Relaxed structures from a DFT study of one triplet O2 molecule in amorphous Si2N2O

They can include metastable forms, forms that only their symmetry keeps from distorting, and reference structures, such as a clean host or a free molecule. Many lattices were held, and may come from another functional. Learned potentials proposed many of the starting structures, and made any amorphous part.

A cell of the film with one added O2 (44 N, 24 O and 44 Si atoms, net moment 2 μB), relaxed in r2SCAN+rVV10:
112
Lattice="10.8818 0.0427 0.0285 0.0427 10.5321 -0.1121 0.0285 -0.1121 10.9284" pbc="T T T"
Si 2.829 0.144 0.095
Si 0.697 2.405 0.314
N 9.223 5.296 0.278
Si 7.173 0.102 0.629
Si 8.872 3.573 0.575
Si 2.266 5.04 0.665
Si 5.192 6.095 0.772
N 6.848 6.475 1.321
N 4.696 7.677 1.338
N 3.886 5.087 1.381
O 6.751 9.431 1.449
Si 8.546 6.311 1.547
N 9.358 7.911 1.507
N 3.498 10.507 1.528
O 7.248 1.402 1.552
N 1.873 7.962 1.605
Si 3.425 8.731 1.792
N 0.868 2.46 1.933
O 1.276 5.416 1.909
Si 6.264 7.973 1.948
N 8.971 3.047 2.277
Si 1.438 6.792 2.758
Si 7.75 2.006 2.96
Si 10.568 2.889 3.009
O 0.099 9.714 2.95
Si 3.77 5.261 3.13
O 8.774 5.777 3.107
Si 10.035 8.441 3.053
Si 3.388 0.239 3.353
N 3.685 9.11 3.475
N 6.595 8.011 3.609
N 2.828 6.59 3.718
N 10.914 7.117 3.725
N 2.925 3.995 3.848
N 5.33 5.44 3.769
O 1.954 0.709 3.898
N 7.234 0.537 3.973
N 6.756 2.919 4.013
O 10.338 1.619 4.096
N 10.865 4.26 4.092
Si 0.436 0.287 4.212
O 8.949 8.904 4.155
Si 7.421 9.403 4.241
N 4.368 1.331 4.266
Si 9.965 5.724 4.255
Si 3.438 7.9 4.605
Si 6.049 6.754 4.689
Si 6.033 1.523 4.752
Si 3.537 2.758 4.849
Si 6.079 4.273 4.779
Si 1.489 4.232 4.885
N 6.892 5.542 5.627
N 4.826 7.507 5.57
N 2.06 2.847 5.72
N 4.957 3.313 5.771
O 6.877 9.305 5.754
N 0.463 10.263 5.763
O 1.227 5.46 5.99
N 9.517 5.868 6.016
N 2.664 8.441 6.006
O 9.169 1.196 6.448
O 8.046 3.493 6.527
N 6.361 1.31 6.634
O 3.696 5.478 6.614
Si 8.121 5.13 6.738
Si 1.285 9.048 6.693
Si 0.059 6.152 6.928
Si 4.107 8.25 6.913
Si 6.39 10.105 7.039
Si 10.602 0.789 7.09
Si 7.981 2.024 7.129
O 0.344 7.758 7.084
Si 5.071 2.516 7.295
Si 2.054 2.674 7.373
N 4.751 9.783 7.388
O 4.424 5.101 7.527
N 3.536 1.768 7.595
O 0.616 1.976 7.673
O 6.518 7.197 7.916
O 2.09 4.102 8.131
N 1.962 9.885 8.105
N 7.596 9.66 8.17
Si 3.471 0.184 8.292
O 3.943 7.447 8.339
N 10.297 10.47 8.429
N 7.992 5.122 8.521
N 10.742 5.547 8.612
N 5.846 3.118 8.696
N 8.109 1.677 8.777
Si 7.401 8.172 8.937
Si 8.688 0.103 9.116
Si 5.322 7.092 9.088
Si 1.306 4.869 9.34
Si 0.76 10.088 9.383
Si 6.644 4.499 9.467
Si 9.25 5.802 9.527
N 8.771 7.478 9.695
O 3.85 0.506 9.839
Si 6.793 2.117 9.771
O 6.069 8.295 9.946
N 5.456 5.656 9.996
N 2.024 6.152 10.316
N 0.309 8.64 10.284
O 6.293 0.701 10.386
O 2.864 8.905 10.534
N 1.322 0.736 10.606
N 1.54 3.726 10.621
N 8.702 10.043 10.647
O 10.026 2.563 10.71
N 7.295 3.442 10.738
Si 1.686 7.768 10.831
Si 9.565 8.524 10.854

A cell of the film with one added O2 (44 N, 24 O and 44 Si atoms, net moment 2 μB), relaxed in r2SCAN+rVV10:
112
Lattice="10.9159 -0.0544 0.1311 -0.0544 10.9652 0.2415 0.1311 0.2415 10.8042" pbc="T T T"
O 2.262 2.865 0.102
N 1.87 0.181 0.302
N 1.972 6.485 0.45
O 4.135 9.869 0.533
Si 0.451 7.115 0.782
N 9.016 4.025 0.938
Si 3.521 6.013 0.892
O 7.095 1.916 0.954
O 7.648 10.493 0.964
Si 6.31 3.317 1.067
Si 10.086 2.665 1.214
N 0.647 8.8 1.208
N 4.669 2.925 1.278
N 4.454 7.415 1.304
Si 3.131 10.664 1.504
O 7.62 6.352 1.672
Si 8.698 7.563 1.667
Si 7.814 0.753 1.762
N 10.137 6.494 1.871
O 0.378 3.2 2.026
N 9.394 1.352 2.137
O 3.505 5.039 2.128
Si 8.287 4.964 2.289
N 3.844 0.675 2.48
N 6.801 4.123 2.551
Si 4.015 2.356 2.777
Si 3.926 7.98 2.827
Si 0.961 9.071 2.881
N 2.717 9.408 2.884
N 8.352 8.564 3.066
N 7.06 0.136 3.154
N 5.136 9.054 3.423
N 2.745 3.171 3.534
Si 1.07 3.295 3.504
Si 10.729 6.036 3.492
Si 10.178 0.794 3.578
O 3.106 6.863 3.632
Si 6.841 9.385 3.589
Si 3.006 5.094 3.681
N 10.751 10.14 3.736
N 1.114 5.044 3.779
N 9.148 5.302 3.828
N 0.186 7.765 3.78
O 5.265 2.471 3.89
Si 4.05 10.392 3.865
Si 5.934 4.004 4.045
Si 9.747 8.754 4.135
N 0.211 2.028 4.369
N 4.597 4.935 4.632
Si 7.458 0.285 4.848
N 9.085 0.648 4.907
O 7.232 6.825 5.117
N 7.124 4.12 5.304
Si 8.18 5.481 5.263
N 7.039 9.567 5.294
N 4.155 11.018 5.425
O 2.695 8.545 5.609
O 9.261 8.261 5.688
N 6.703 1.43 5.852
Si 10.133 1.559 5.909
Si 4.966 1.452 5.993
O 3.366 7.593 5.988
Si 7.345 8.135 6.097
O 2.661 5.113 6.194
Si 4.222 4.564 6.279
Si 7.519 2.848 6.387
N 4.135 2.873 6.542
N 9.261 2.892 6.571
O 0.636 6.984 6.614
N 9.195 5.725 6.686
Si 9.981 7.308 6.894
Si 3.839 10.38 7.045
N 10.695 0.421 7.091
Si 1.544 5.735 7.17
O 2.233 10.365 7.326
O 4.752 9.12 7.372
Si 9.801 4.262 7.49
O 0.5 4.516 7.47
N 4.582 0.718 7.579
N 7.1 7.862 7.654
O 6.912 3.194 7.842
N 4.995 5.153 7.779
Si 1.252 0.378 7.87
Si 3.745 2.082 8.096
N 9.751 8.45 8.164
N 2.478 6.394 8.43
Si 9.918 10.194 8.448
Si 5.841 8.508 8.46
N 2.075 1.72 8.586
Si 5.872 3.941 8.816
Si 4.133 6.105 8.911
O 9.293 3.963 8.996
O 8.512 10.627 9.135
N 4.575 2.905 9.319
N 4.723 7.606 9.426
N 0.316 10.542 9.39
Si 1.838 7.37 9.635
O 8.619 6.256 9.693
Si 9.497 7.608 9.663
O 2.31 8.95 9.782
N 0.17 7.294 9.924
N 6.287 9.363 9.941
Si 8.476 4.709 10.179
Si 1.544 1.901 10.261
N 6.798 4.296 10.28
N 4.121 5.264 10.402
Si 7.813 9.878 10.419
Si 1.273 9.94 10.64
O 10.905 2.273 10.659
Si 3.908 3.607 10.719
Si 4.933 8.694 10.777
N 8.854 8.579 10.925

A cell of the film with one added O2 (44 N, 24 O and 44 Si atoms, net moment 2 μB), relaxed in r2SCAN+rVV10:
112
Lattice="10.9159 -0.0544 0.1311 -0.0544 10.9652 0.2415 0.1311 0.2415 10.8042" pbc="T T T"
N 1.855 0.173 0.3
N 1.96 6.478 0.436
O 4.115 9.866 0.544
Si 0.445 7.109 0.779
N 9.011 4.017 0.931
Si 3.499 6.015 0.914
O 7.686 10.508 0.937
O 7.025 1.919 1.081
Si 6.281 3.336 1.081
Si 10.088 2.664 1.215
N 0.651 8.794 1.21
N 4.631 2.967 1.287
N 4.422 7.416 1.348
Si 3.112 10.664 1.512
O 7.616 6.353 1.661
Si 8.7 7.555 1.669
Si 7.814 0.741 1.777
N 10.136 6.487 1.87
O 0.383 3.203 2.027
N 9.393 1.356 2.138
O 3.454 5.105 2.193
Si 8.283 4.967 2.277
N 3.83 0.687 2.475
N 6.783 4.158 2.538
Si 4.001 2.371 2.787
Si 3.92 7.972 2.892
Si 0.955 9.075 2.885
N 2.71 9.409 2.913
N 8.345 8.553 3.068
N 7.071 0.114 3.167
N 5.138 9.064 3.428
Si 1.07 3.306 3.512
Si 10.726 6.039 3.491
Si 10.173 0.8 3.58
N 2.744 3.182 3.57
Si 6.841 9.372 3.609
N 10.74 10.144 3.731
N 1.104 5.054 3.8
Si 3.006 5.129 3.765
N 9.146 5.309 3.813
O 3.14 6.909 3.809
N 0.178 7.769 3.773
O 5.274 2.464 3.876
Si 4.056 10.401 3.854
Si 5.947 3.997 4.032
Si 9.74 8.756 4.129
N 0.207 2.031 4.371
N 4.635 4.925 4.639
Si 7.455 0.28 4.863
N 9.078 0.657 4.909
O 7.231 6.823 5.135
Si 8.188 5.484 5.247
N 7.161 4.108 5.258
N 7.038 9.561 5.315
N 4.158 11.003 5.419
O 9.26 8.264 5.682
N 6.7 1.431 5.875
Si 10.135 1.55 5.914
Si 4.958 1.441 5.999
O 2.714 5.204 6.125
Si 7.342 8.13 6.12
Si 4.248 4.575 6.281
Si 7.528 2.866 6.369
N 4.135 2.873 6.55
O 0.672 7.013 6.53
N 9.269 2.881 6.59
N 9.219 5.724 6.659
Si 10.013 7.295 6.853
Si 3.826 10.337 7.024
N 10.695 0.385 7.073
Si 1.569 5.774 7.105
O 4.672 9.024 7.334
O 2.212 10.308 7.26
O 0.539 4.533 7.39
Si 9.833 4.272 7.467
N 4.553 0.685 7.571
N 7.08 7.871 7.676
Si 1.257 0.334 7.842
O 6.901 3.346 7.772
N 4.969 5.179 7.791
Si 3.737 2.068 8.092
N 9.785 8.393 8.142
N 2.464 6.406 8.405
Si 9.941 10.129 8.416
Si 5.799 8.494 8.468
N 2.07 1.681 8.57
Si 5.852 3.982 8.81
Si 4.1 6.116 8.923
O 9.359 4.024 8.991
O 8.514 10.458 9.078
N 4.561 2.919 9.303
O 6.883 1.304 9.379
N 0.318 10.516 9.372
O 8.007 1.785 9.46
N 4.693 7.606 9.459
Si 1.819 7.363 9.624
O 8.574 6.258 9.696
Si 9.486 7.583 9.652
O 2.298 8.941 9.774
N 0.155 7.274 9.926
N 6.268 9.343 9.961
Si 1.528 1.882 10.244
Si 8.477 4.707 10.171
N 6.796 4.277 10.279
N 4.103 5.267 10.416
Si 7.811 9.834 10.419
Si 1.267 9.929 10.636
O 10.894 2.263 10.655
Si 3.887 3.608 10.708
Si 4.915 8.686 10.81
O 2.375 3.096 10.875
N 8.86 8.557 10.928

A cell of the film with one added O2 (44 N, 24 O and 44 Si atoms, net moment 2 μB), relaxed in r2SCAN+rVV10:
112
Lattice="10.9159 -0.0544 0.1311 -0.0544 10.9652 0.2415 0.1311 0.2415 10.8042" pbc="T T T"
O 2.3 2.835 0.103
N 1.918 0.151 0.317
N 2.017 6.452 0.461
O 4.179 9.834 0.561
Si 0.499 7.083 0.798
Si 3.562 5.982 0.91
O 7.131 1.88 0.971
N 9.063 3.993 0.952
O 7.721 10.465 0.998
Si 6.351 3.284 1.078
Si 10.131 2.633 1.232
N 0.702 8.768 1.228
N 4.708 2.897 1.292
N 4.493 7.38 1.333
Si 3.174 10.635 1.526
O 7.666 6.319 1.686
Si 8.746 7.529 1.689
Si 7.857 0.729 1.79
N 10.186 6.462 1.888
O 0.428 3.164 2.041
O 3.537 5.008 2.146
N 9.433 1.333 2.165
Si 8.332 4.93 2.303
N 3.886 0.647 2.5
N 6.846 4.087 2.563
Si 4.056 2.329 2.793
Si 3.958 7.951 2.85
Si 1.002 9.041 2.904
N 2.757 9.38 2.921
N 8.391 8.529 3.087
N 7.1 0.106 3.178
N 5.177 9.025 3.433
Si 1.111 3.262 3.523
Si 10.771 6.006 3.51
Si 10.217 0.765 3.601
N 2.787 3.141 3.556
O 3.121 6.837 3.645
Si 6.881 9.354 3.609
Si 3.041 5.068 3.701
N 1.151 5.01 3.798
N 9.188 5.274 3.843
N 0.224 7.735 3.801
N 10.787 10.11 3.751
O 5.308 2.437 3.908
Si 4.096 10.363 3.883
Si 5.983 3.97 4.057
Si 9.785 8.725 4.153
N 0.254 1.995 4.39
N 4.647 4.904 4.632
Si 7.494 0.255 4.873
N 9.123 0.619 4.931
O 7.273 6.795 5.144
N 7.17 4.09 5.32
Si 8.225 5.454 5.28
N 7.073 9.535 5.316
N 4.202 10.976 5.446
O 9.298 8.24 5.708
N 6.739 1.405 5.871
Si 10.177 1.526 5.931
O 4.244 7.4 5.896
O 3.202 8.046 5.887
Si 4.996 1.438 6.002
Si 7.389 8.107 6.122
O 2.725 5.152 6.181
Si 4.271 4.557 6.287
Si 7.566 2.819 6.405
N 4.163 2.867 6.546
N 9.311 2.864 6.591
O 0.684 6.985 6.621
N 9.248 5.701 6.698
Si 10.026 7.287 6.91
N 10.743 0.382 7.105
Si 3.893 10.359 7.077
Si 1.599 5.74 7.168
O 2.279 10.3 7.316
Si 9.861 4.24 7.5
O 0.562 4.508 7.463
O 4.856 9.17 7.473
N 4.604 0.722 7.587
N 7.156 7.829 7.681
N 5.046 5.128 7.795
Si 1.307 0.325 7.873
O 6.96 3.167 7.859
Si 3.772 2.079 8.101
N 9.794 8.422 8.185
N 2.536 6.384 8.434
Si 5.919 8.484 8.514
Si 9.966 10.163 8.469
N 2.111 1.681 8.592
Si 5.917 3.914 8.83
Si 4.187 6.084 8.928
O 9.357 3.946 9.009
O 8.565 10.599 9.166
N 4.612 2.885 9.328
N 0.372 10.503 9.403
N 4.788 7.575 9.456
Si 1.888 7.343 9.649
O 8.663 6.229 9.716
Si 9.546 7.577 9.682
O 2.365 8.92 9.802
N 0.22 7.264 9.938
N 6.354 9.324 9.999
Si 8.526 4.679 10.193
Si 1.583 1.865 10.27
N 6.847 4.262 10.294
N 4.165 5.236 10.418
Si 7.879 9.85 10.457
O 10.944 2.233 10.677
Si 3.946 3.581 10.731
Si 1.325 9.906 10.658
Si 4.986 8.659 10.812
N 8.917 8.549 10.951

A cell of the film with one added O2 (44 N, 24 O and 44 Si atoms, net moment 2 μB), relaxed in r2SCAN+rVV10:
112
Lattice="10.9159 -0.0544 0.1311 -0.0544 10.9652 0.2415 0.1311 0.2415 10.8042" pbc="T T T"
N 1.864 0.196 0.296
N 1.967 6.508 0.412
O 4.135 9.875 0.546
Si 0.461 7.159 0.768
Si 3.498 6.013 0.889
O 7.61 10.504 0.922
O 7.075 1.914 0.965
N 9.033 4.013 0.958
Si 6.294 3.308 1.099
Si 10.103 2.659 1.198
N 0.664 8.833 1.208
N 4.642 2.959 1.294
N 4.424 7.42 1.303
Si 3.123 10.679 1.497
Si 8.683 7.568 1.63
Si 7.825 0.753 1.726
O 7.615 6.348 1.668
N 10.136 6.523 1.832
O 0.408 3.174 2.003
N 9.409 1.338 2.103
O 3.47 5.11 2.171
Si 8.276 4.956 2.285
N 3.822 0.695 2.473
N 6.794 4.122 2.572
Si 3.993 2.377 2.785
Si 3.929 7.98 2.852
Si 0.968 9.095 2.881
N 2.719 9.412 2.901
N 8.353 8.588 3.023
N 7.06 0.161 3.109
N 5.147 9.077 3.375
Si 1.067 3.321 3.49
Si 10.716 6.059 3.455
Si 6.841 9.416 3.532
Si 10.184 0.819 3.562
N 2.736 3.197 3.554
N 1.096 5.073 3.742
Si 2.994 5.139 3.732
N 10.757 10.165 3.728
N 9.148 5.313 3.801
O 3.153 6.916 3.774
N 0.172 7.785 3.756
Si 4.051 10.396 3.833
O 5.256 2.464 3.882
Si 5.929 3.991 4.065
Si 9.743 8.785 4.089
N 0.201 2.059 4.359
N 4.589 4.905 4.658
Si 7.457 0.317 4.793
N 9.08 0.681 4.882
O 7.282 6.879 5.075
Si 8.193 5.498 5.238
N 7.036 9.609 5.231
N 7.144 4.122 5.306
N 4.143 10.976 5.401
O 9.258 8.323 5.666
N 6.685 1.425 5.809
Si 10.124 1.585 5.896
Si 4.952 1.396 5.985
Si 7.417 8.214 6.019
O 2.586 5.157 6.086
Si 4.089 4.469 6.248
Si 7.503 2.831 6.391
N 4.054 2.779 6.511
O 0.657 7.067 6.539
N 9.254 2.912 6.573
N 9.234 5.764 6.642
Si 10.003 7.347 6.858
Si 3.795 10.323 6.998
N 10.682 0.436 7.074
Si 1.525 5.805 7.114
O 6.582 5.969 7.223
O 2.182 10.319 7.234
O 4.601 8.975 7.284
Si 9.794 4.293 7.485
O 0.487 4.593 7.481
N 4.577 0.631 7.566
N 7.125 8.102 7.607
Si 1.251 0.356 7.831
O 6.815 3.027 7.83
N 4.703 4.997 7.781
Si 3.776 2.028 8.106
N 9.739 8.462 8.138
O 6.989 5.471 8.334
N 2.441 6.469 8.383
Si 5.759 8.549 8.414
Si 9.904 10.213 8.43
N 2.093 1.675 8.57
Si 5.932 3.971 8.816
Si 4.044 6.082 8.906
O 9.258 3.97 8.978
O 8.492 10.642 9.104
N 4.61 2.879 9.319
N 4.747 7.561 9.406
N 0.317 10.532 9.362
Si 1.847 7.44 9.611
Si 9.513 7.647 9.659
O 8.757 6.25 9.818
O 2.368 9.004 9.783
N 0.196 7.436 9.911
N 6.225 9.4 9.89
Si 1.545 1.899 10.234
Si 8.485 4.698 10.21
N 6.81 4.258 10.348
N 4.089 5.258 10.402
Si 7.765 9.895 10.374
O 10.905 2.281 10.626
Si 1.275 9.96 10.627
Si 3.915 3.591 10.695
Si 4.904 8.691 10.764
O 2.393 3.107 10.867
N 8.806 8.603 10.895

A cell of the film with one added O2 (44 N, 24 O and 44 Si atoms, net moment 2 μB), relaxed in r2SCAN+rVV10:
112
Lattice="11.3373 0.2535 -0.1666 0.2492 10.9846 -0.1479 -0.1631 -0.1485 10.6137" pbc="T T T"
Si 9.515 6.409 0.106
N 3.448 2.309 0.207
N 6.626 4.738 0.215
O 6.668 9.066 0.218
N 3.69 10.612 0.249
Si 7.109 1.436 0.346
Si 10.746 4.362 0.345
N 10.914 9.677 0.272
Si 0.144 1.756 0.706
N 8.385 0.292 0.854
N 11.032 5.915 0.922
N 4.194 8.084 0.944
N 0.999 0.551 1.449
O 8.642 6.828 1.38
Si 2.996 5.071 1.47
Si 5.711 8.766 1.495
N 10.738 3.149 1.565
Si 6.161 4.061 1.635
Si 0.586 9.961 1.645
Si 2.825 10.976 1.628
N 6.387 2.251 1.663
Si 3.505 2.733 1.897
N 4.446 4.207 2.027
N 2.036 3.662 2.068
N 2.208 6.446 2.205
N 2.133 9.409 2.172
Si 3.076 7.939 2.291
Si 8.919 10.813 2.346
O 6.415 7.59 2.356
Si 0.487 6.151 2.527
Si 8.005 7.566 2.631
N 3.474 1.19 2.657
N 5.648 9.973 2.735
Si 0.576 3.349 2.93
O 11.251 7.847 2.884
N 8.765 9.135 2.852
N 10.781 10.631 2.871
Si 6.92 2.29 3.298
N 7.082 4.037 3.27
N 8.204 1.098 3.539
Si 10.328 8.993 3.549
Si 4.686 0.444 3.59
N 0.122 4.844 3.673
O 4.025 7.915 3.654
O 0.622 1.98 3.815
N 8.172 6.691 4.065
Si 5.092 9.053 4.189
Si -0.05 0.586 4.312
N 5.648 1.644 4.317
Si 7.695 5.048 4.527
N 4.153 10.435 4.59
O 1.403 10.685 4.748
O 3.478 4.221 5.096
Si 10.764 5.051 5.108
O 10.45 8.993 5.136
O 3.062 5.37 5.197
Si 8.487 1.174 5.27
N 10.203 1.326 5.371
N 9.131 4.556 5.439
N 6.339 8.63 5.376
Si 7.426 7.279 5.514
Si 2.813 10.849 5.506
O 11.047 6.512 5.729
N 7.598 2.596 5.81
N 6.66 5.742 5.846
Si 6.17 1.637 5.983
O 0.296 3.57 5.98
N 7.327 0.227 6.131
O 2.727 1.43 6.119
Si 10.952 2.486 6.415
Si 10.388 7.869 6.358
Si 6.784 9.851 6.6
N 8.682 7.691 6.678
Si 8.446 3.682 6.846
O 2.834 9.786 6.753
O 5.357 10.587 6.889
O 5.06 2.288 6.976
Si 3.489 2.038 7.445
Si 6.288 5.473 7.533
N 9.788 2.946 7.609
O 0.528 1.458 7.725
N 11.319 8.289 7.696
Si 4.036 10.192 7.759
O 4.725 5.309 7.983
N 7.364 4.249 8.055
O 2.254 6.21 8.055
N 7.241 9.342 8.188
N 2.823 3.402 8.255
O 6.745 6.804 8.348
Si 8.021 7.803 8.287
N 3.403 0.742 8.565
Si 3.268 5.058 8.628
Si 10.827 2.22 8.734
Si 1.319 7.372 8.69
O 9.658 9.906 8.796
N 4.658 9.145 8.934
O 2.259 8.558 9.304
Si 10.558 8.507 9.36
N 9.166 7.46 9.513
Si 6.19 9.745 9.457
Si 7.586 3.958 9.79
O 7.693 2.306 9.934
Si 2.298 3.222 9.897
N 10.303 1.209 9.963
O 0.43 7.129 10.025
N 5.725 0.42 10.108
Si 4.007 0.775 10.148
N 0.506 2.906 10.098
N 9.173 4.625 10.133
Si 3.541 8.894 10.195
Si 9.733 10.74 10.166
N 2.764 4.841 10.327

A cell of the film with one added O2 (44 N, 24 O and 44 Si atoms, net moment 2 μB), relaxed in r2SCAN+rVV10:
112
Lattice="11.3373 0.2535 -0.1666 0.2492 10.9846 -0.1479 -0.1631 -0.1485 10.6137" pbc="T T T"
Si 9.505 6.399 0.125
N 3.454 2.313 0.208
N 6.597 4.722 0.206
O 6.667 9.06 0.22
Si 7.109 1.426 0.35
N 10.91 9.664 0.28
N 3.714 10.62 0.267
Si 10.736 4.343 0.355
Si 0.145 1.738 0.703
N 8.382 0.278 0.853
N 11.039 5.907 0.905
N 4.188 8.082 0.94
N 1.004 0.539 1.446
O 8.639 6.82 1.396
Si 2.994 5.064 1.479
Si 5.707 8.762 1.495
N 10.735 3.126 1.568
Si 6.153 4.054 1.637
Si 0.588 9.952 1.643
Si 2.828 10.972 1.635
N 6.386 2.244 1.666
Si 3.503 2.728 1.9
N 4.441 4.201 2.041
N 2.033 3.654 2.065
N 2.207 6.439 2.211
N 2.135 9.402 2.174
Si 3.076 7.933 2.293
Si 8.918 10.806 2.345
O 6.41 7.585 2.356
Si 0.487 6.144 2.52
Si 7.999 7.565 2.641
N 3.47 1.188 2.666
N 5.646 9.967 2.736
Si 0.576 3.334 2.926
O 11.243 7.838 2.875
N 8.762 9.131 2.855
N 10.783 10.624 2.864
Si 6.92 2.287 3.3
N 7.08 4.034 3.268
N 8.201 1.089 3.535
Si 10.329 8.99 3.543
Si 4.685 0.439 3.591
N 0.116 4.83 3.654
O 4.025 7.91 3.656
O 0.629 1.968 3.814
N 8.168 6.688 4.07
Si 5.093 9.048 4.192
Si -0.047 0.573 4.304
N 5.646 1.639 4.316
Si 7.689 5.043 4.531
N 4.157 10.432 4.595
O 1.41 10.681 4.746
Si 10.753 5.049 5.082
O 10.454 9.016 5.131
Si 8.485 1.163 5.265
N 10.203 1.308 5.359
N 9.127 4.546 5.437
N 6.341 8.626 5.382
Si 7.432 7.277 5.523
Si 2.817 10.854 5.508
O 11.044 6.543 5.634
N 7.592 2.59 5.792
N 6.668 5.74 5.857
Si 6.166 1.631 5.98
O 0.27 3.561 5.968
N 7.326 0.223 6.134
O 2.732 1.437 6.119
Si 10.401 7.876 6.338
Si 10.946 2.464 6.406
Si 6.785 9.848 6.604
N 8.695 7.698 6.678
Si 8.446 3.654 6.843
O 2.834 9.793 6.756
O 5.359 10.586 6.896
O 5.06 2.292 6.972
Si 3.49 2.045 7.45
Si 6.311 5.464 7.542
N 9.761 2.862 7.598
O 0.541 1.453 7.714
N 11.336 8.271 7.685
Si 4.035 10.195 7.765
O 10.311 5.528 7.941
O 4.761 5.281 8.005
N 7.381 4.234 8.058
O 2.378 6.306 8.084
N 7.246 9.338 8.193
N 2.827 3.417 8.256
Si 8.04 7.807 8.292
O 0.114 4.935 8.415
O 6.775 6.794 8.357
N 3.405 0.748 8.57
Si 3.299 5.07 8.648
Si 10.828 2.183 8.727
Si 1.364 7.421 8.688
O 9.671 9.886 8.793
N 4.66 9.143 8.936
O 2.241 8.654 9.304
Si 10.58 8.499 9.366
N 9.181 7.456 9.53
Si 6.192 9.741 9.458
Si 7.572 3.942 9.797
O 7.694 2.294 9.939
Si 2.296 3.222 9.897
N 10.304 1.184 9.964
O 0.479 7.16 10.028
N 5.729 0.416 10.105
N 0.507 2.872 10.105
Si 4.015 0.781 10.153
N 9.144 4.607 10.182
Si 3.542 8.912 10.2
Si 9.73 10.72 10.168
N 2.761 4.839 10.334
